Relaxed structures: Fm-3m TiN(100) on I41/amd CaCrO4(100)

10 cells of TiN(100) on 2 of CaCrO4(100), with [011] along [001]; the film is strained by +4.5% and −3.5% in the plane and −0.1% along its normal. The learned potential PET-MAD placed the film on the substrate, for up to three pairs of terminations. DFT then relaxed up to 6 Å on each side of the interface, with the rest of the substrate held and the rest of the film rigid, and the same atoms of each slab alone.

The interface (20 Ca, 20 Cr, 60 N, 80 O and 60 Ti atoms), relaxed in r2SCAN+rVV10:
240
Lattice="6.2562 0 0 0 14.4345 0 0 0 43.2" pbc="T T F"
O 2.572 3.602 6.794
O 2.122 7.202 6.794
O 2.572 10.819 6.794
O 2.122 14.42 6.794
O 4.175 1.289 7.968
O 0.521 2.297 7.971
Cr 1.538 3.598 8.024
O 0.517 4.896 7.981
O 4.177 5.907 7.984
Cr 3.156 7.206 8.023
O 4.175 8.507 7.968
O 0.521 9.514 7.971
Cr 1.538 10.815 8.024
O 0.517 12.114 7.981
O 4.177 13.124 7.984
Cr 3.156 14.424 8.023
Ca 4.638 3.598 8.144
Ca 0.053 7.207 8.143
Ca 4.638 10.815 8.144
Ca 0.053 14.424 8.143
O 2.506 3.594 9.364
O 2.188 7.212 9.363
O 2.506 10.811 9.364
O 2.188 14.43 9.363
O 5.704 0.003 10.372
O 5.249 3.6 10.372
O 5.704 7.22 10.372
O 5.249 10.817 10.372
Ca 1.578 7.215 11.649
Ca 1.578 14.433 11.649
Cr 4.701 -0.001 11.671
O 3.702 1.297 11.675
O 0.99 2.306 11.682
Ca 3.116 3.607 11.651
Cr 6.25 3.605 11.673
O 0.987 4.906 11.672
O 3.708 5.914 11.672
Cr 4.701 7.216 11.671
O 3.702 8.514 11.675
O 0.99 9.523 11.682
Ca 3.116 10.824 11.651
Cr 6.25 10.822 11.673
O 0.987 12.124 11.672
O 3.708 13.132 11.672
O 5.702 0 12.965
O 5.247 3.609 12.965
O 5.702 7.217 12.965
O 5.247 10.826 12.965
O 2.119 0 13.955
O 2.574 3.609 13.955
O 2.119 7.217 13.955
O 2.574 10.826 13.955
Ca 0 0 15.265
Cr 3.128 0 15.265
O 4.138 1.309 15.265
O 0.554 2.299 15.265
Cr 1.564 3.609 15.265
Ca 4.692 3.609 15.265
O 0.554 4.918 15.265
O 4.138 5.908 15.265
Ca 0 7.217 15.265
Cr 3.128 7.217 15.265
O 4.138 8.527 15.265
O 0.554 9.516 15.265
Cr 1.564 10.826 15.265
Ca 4.692 10.826 15.265
O 0.554 12.135 15.265
O 4.138 13.125 15.265
O 2.119 0 16.574
O 2.574 3.609 16.574
O 2.119 7.217 16.574
O 2.574 10.826 16.574
O 5.702 0 17.564
O 5.247 3.609 17.564
O 5.702 7.217 17.564
O 5.247 10.826 17.564
Ca 1.564 0.002 18.842
Cr 4.686 0.004 18.845
Cr 0.006 10.82 18.845
Ca 3.128 10.822 18.842
O 3.688 1.308 18.86
O 0.967 2.318 18.91
Ca 3.091 3.611 18.872
Cr 6.232 3.625 18.87
O 0.991 4.913 18.857
O 3.701 5.91 18.856
Ca 1.601 7.213 18.871
Cr 4.716 7.199 18.869
O 3.725 8.506 18.91
O 1.004 9.516 18.86
O 1.003 12.121 18.854
O 3.689 13.137 18.854
O 5.704 -0.001 20.142
O 5.244 10.825 20.142
O 5.207 3.665 20.17
O 5.741 7.158 20.17
O 2.247 7.145 21.25
O 2.516 10.829 21.162
O 2.176 14.424 21.163
O 2.444 3.672 21.251
Ca 0.064 -0.001 22.292
Ca 4.628 10.817 22.292
Ca 4.557 3.621 22.354
Ca 0.134 7.194 22.354
O 4.175 1.279 22.544
O 0.336 2.31 22.504
O 4.355 8.507 22.504
O 0.516 9.537 22.541
Cr 1.493 10.861 22.454
O 0.443 12.132 22.497
O 4.25 13.119 22.495
Cr 3.199 14.389 22.455
Cr 1.442 3.537 22.559
Cr 3.25 7.279 22.558
O 0.529 4.912 22.838
O 4.162 5.904 22.836
O 2.494 3.196 23.845
O 2.197 7.62 23.844
O 2.54 10.955 23.788
O 2.152 14.292 23.788
Ti 2.388 11.154 25.745
Ti 2.304 14.088 25.745
N 0.74 1.088 25.838
N 3.936 1.085 25.836
Ti 2.375 2.572 25.754
Ti 2.316 8.236 25.754
N 0.756 9.722 25.836
N 3.952 9.719 25.838
N 0.752 12.621 25.829
N 3.94 12.621 25.829
N 0.75 3.969 25.886
N 3.971 3.978 25.873
Ti 2.346 5.403 25.937
N 0.722 6.829 25.873
N 3.942 6.838 25.885
Ti 5.491 2.509 25.972
Ti 5.475 5.404 25.968
Ti 5.457 8.297 25.973
Ti 5.502 11.184 25.978
Ti 5.447 14.057 25.978
Ti 0.837 1.078 27.948
Ti 3.85 1.075 27.945
N 2.348 2.519 27.888
N 5.476 2.509 27.93
N 2.346 5.403 27.918
N 5.474 5.403 27.934
N 2.344 8.288 27.889
N 5.472 8.298 27.93
Ti 0.842 9.731 27.945
Ti 3.856 9.729 27.948
N 2.348 11.176 27.887
N 5.478 11.179 27.923
Ti 0.842 12.619 27.944
Ti 3.851 12.622 27.944
N 2.344 14.066 27.886
N 5.471 14.062 27.923
Ti 0.818 3.942 27.967
Ti 3.884 3.946 27.97
Ti 0.808 6.861 27.97
Ti 3.874 6.865 27.967
Ti 2.349 2.515 30.029
Ti 5.476 2.515 30.025
Ti 2.347 5.403 30.02
Ti 5.475 5.403 30.037
Ti 2.343 8.292 30.029
Ti 5.473 8.291 30.025
Ti 2.35 11.181 30.023
Ti 5.479 11.181 30.014
Ti 2.343 14.061 30.023
Ti 5.47 14.06 30.014
N 0.784 1.071 30.058
N 3.907 1.071 30.058
N 0.785 3.958 30.069
N 3.91 3.959 30.068
N 0.783 6.848 30.068
N 3.908 6.849 30.069
N 0.786 9.736 30.058
N 3.909 9.736 30.058
N 0.785 12.621 30.056
N 3.908 12.62 30.056
N 2.349 2.516 32.131
N 5.477 2.516 32.131
N 2.349 5.403 32.131
N 5.477 5.403 32.131
N 2.349 8.29 32.131
N 5.477 8.29 32.131
N 2.349 11.177 32.131
N 5.477 11.177 32.131
N 2.349 14.064 32.131
N 5.477 14.064 32.131
Ti 0.782 1.073 32.156
Ti 3.91 1.073 32.156
Ti 0.782 3.96 32.156
Ti 3.91 3.96 32.156
Ti 0.782 6.847 32.156
Ti 3.91 6.847 32.156
Ti 0.782 9.734 32.156
Ti 3.91 9.734 32.156
Ti 0.782 12.621 32.156
Ti 3.91 12.621 32.156
Ti 2.347 2.516 34.235
Ti 5.475 2.516 34.235
Ti 2.347 5.402 34.235
Ti 5.475 5.402 34.235
Ti 2.347 8.289 34.235
Ti 5.475 8.289 34.235
Ti 2.347 11.176 34.235
Ti 5.475 11.176 34.235
Ti 2.347 14.063 34.235
Ti 5.475 14.063 34.235
N 0.785 1.072 34.254
N 3.913 1.072 34.254
N 0.785 3.959 34.254
N 3.913 3.959 34.254
N 0.785 6.846 34.254
N 3.913 6.846 34.254
N 0.785 9.733 34.254
N 3.913 9.733 34.254
N 0.785 12.62 34.254
N 3.913 12.62 34.254
Ti 0.785 1.072 36.228
Ti 3.913 1.072 36.228
Ti 0.785 3.959 36.228
Ti 3.913 3.959 36.228
Ti 0.785 6.845 36.228
Ti 3.913 6.845 36.228
Ti 0.785 9.732 36.228
Ti 3.913 9.732 36.228
Ti 0.785 12.619 36.228
Ti 3.913 12.619 36.228
N 2.351 2.517 36.4
N 5.479 2.517 36.4
N 2.351 5.404 36.4
N 5.479 5.404 36.4
N 2.351 8.29 36.4
N 5.479 8.29 36.4
N 2.351 11.177 36.4
N 5.479 11.177 36.4
N 2.351 14.064 36.4
N 5.479 14.064 36.4

The strained slab of Fm-3m TiN(100) alone (60 N and 60 Ti atoms), relaxed in r2SCAN+rVV10:
120
Lattice="6.2562 0 0 0 14.4345 0 0 0 24" pbc="T T F"
N 0.783 1.073 6.704
N 3.911 1.073 6.704
N 0.783 3.96 6.704
N 3.911 3.96 6.704
N 0.783 6.847 6.704
N 3.911 6.847 6.704
N 0.783 9.734 6.704
N 3.911 9.734 6.704
N 0.783 12.621 6.704
N 3.911 12.621 6.704
Ti 2.347 2.516 6.867
Ti 5.475 2.517 6.867
Ti 2.347 5.403 6.867
Ti 5.475 5.404 6.867
Ti 2.346 8.29 6.867
Ti 5.475 8.291 6.867
Ti 2.347 11.177 6.867
Ti 5.475 11.177 6.867
Ti 2.347 14.064 6.867
Ti 5.475 14.064 6.867
N 2.347 2.517 8.834
N 5.475 2.517 8.834
N 2.347 5.404 8.834
N 5.475 5.404 8.834
N 2.347 8.291 8.834
N 5.475 8.291 8.834
N 2.347 11.177 8.834
N 5.475 11.178 8.834
N 2.347 14.064 8.834
N 5.475 14.064 8.834
Ti 0.783 1.073 8.876
Ti 3.911 1.073 8.877
Ti 0.783 3.96 8.876
Ti 3.912 3.96 8.877
Ti 0.783 6.847 8.876
Ti 3.912 6.847 8.876
Ti 0.783 9.734 8.877
Ti 3.912 9.734 8.877
Ti 0.783 12.621 8.877
Ti 3.911 12.621 8.876
Ti 2.348 2.517 10.924
Ti 5.476 2.517 10.924
Ti 2.348 5.404 10.924
Ti 5.476 5.404 10.924
Ti 2.348 8.291 10.924
Ti 5.475 8.291 10.924
Ti 2.348 11.177 10.924
Ti 5.476 11.178 10.924
Ti 2.348 14.064 10.924
Ti 5.476 14.065 10.924
N 0.784 1.073 10.977
N 3.912 1.073 10.977
N 0.784 3.96 10.977
N 3.912 3.96 10.977
N 0.784 6.847 10.977
N 3.912 6.847 10.977
N 0.783 9.734 10.977
N 3.912 9.734 10.977
N 0.784 12.621 10.977
N 3.912 12.621 10.977
N 2.349 2.517 13.041
N 5.477 2.517 13.041
N 2.349 5.404 13.041
N 5.477 5.404 13.041
N 2.349 8.29 13.041
N 5.477 8.29 13.041
N 2.349 11.177 13.041
N 5.477 11.177 13.041
N 2.349 14.064 13.041
N 5.477 14.064 13.041
Ti 0.782 1.074 13.067
Ti 3.91 1.074 13.067
Ti 0.782 3.961 13.067
Ti 3.91 3.961 13.067
Ti 0.782 6.848 13.067
Ti 3.91 6.848 13.067
Ti 0.782 9.735 13.067
Ti 3.91 9.735 13.067
Ti 0.782 12.622 13.067
Ti 3.91 12.622 13.067
Ti 2.347 2.516 15.146
Ti 5.475 2.516 15.146
Ti 2.347 5.403 15.146
Ti 5.475 5.403 15.146
Ti 2.347 8.29 15.146
Ti 5.475 8.29 15.146
Ti 2.347 11.177 15.146
Ti 5.475 11.177 15.146
Ti 2.347 14.064 15.146
Ti 5.475 14.064 15.146
N 0.785 1.073 15.164
N 3.913 1.073 15.164
N 0.785 3.96 15.164
N 3.913 3.96 15.164
N 0.785 6.847 15.164
N 3.913 6.847 15.164
N 0.785 9.734 15.164
N 3.913 9.734 15.164
N 0.785 12.62 15.164
N 3.913 12.62 15.164
Ti 0.785 1.072 17.139
Ti 3.913 1.072 17.139
Ti 0.785 3.959 17.139
Ti 3.913 3.959 17.139
Ti 0.785 6.846 17.139
Ti 3.913 6.846 17.139
Ti 0.785 9.733 17.139
Ti 3.913 9.733 17.139
Ti 0.785 12.62 17.139
Ti 3.913 12.62 17.139
N 2.351 2.517 17.31
N 5.479 2.517 17.31
N 2.351 5.404 17.31
N 5.479 5.404 17.31
N 2.351 8.291 17.31
N 5.479 8.291 17.31
N 2.351 11.178 17.31
N 5.479 11.178 17.31
N 2.351 14.065 17.31
N 5.479 14.065 17.31
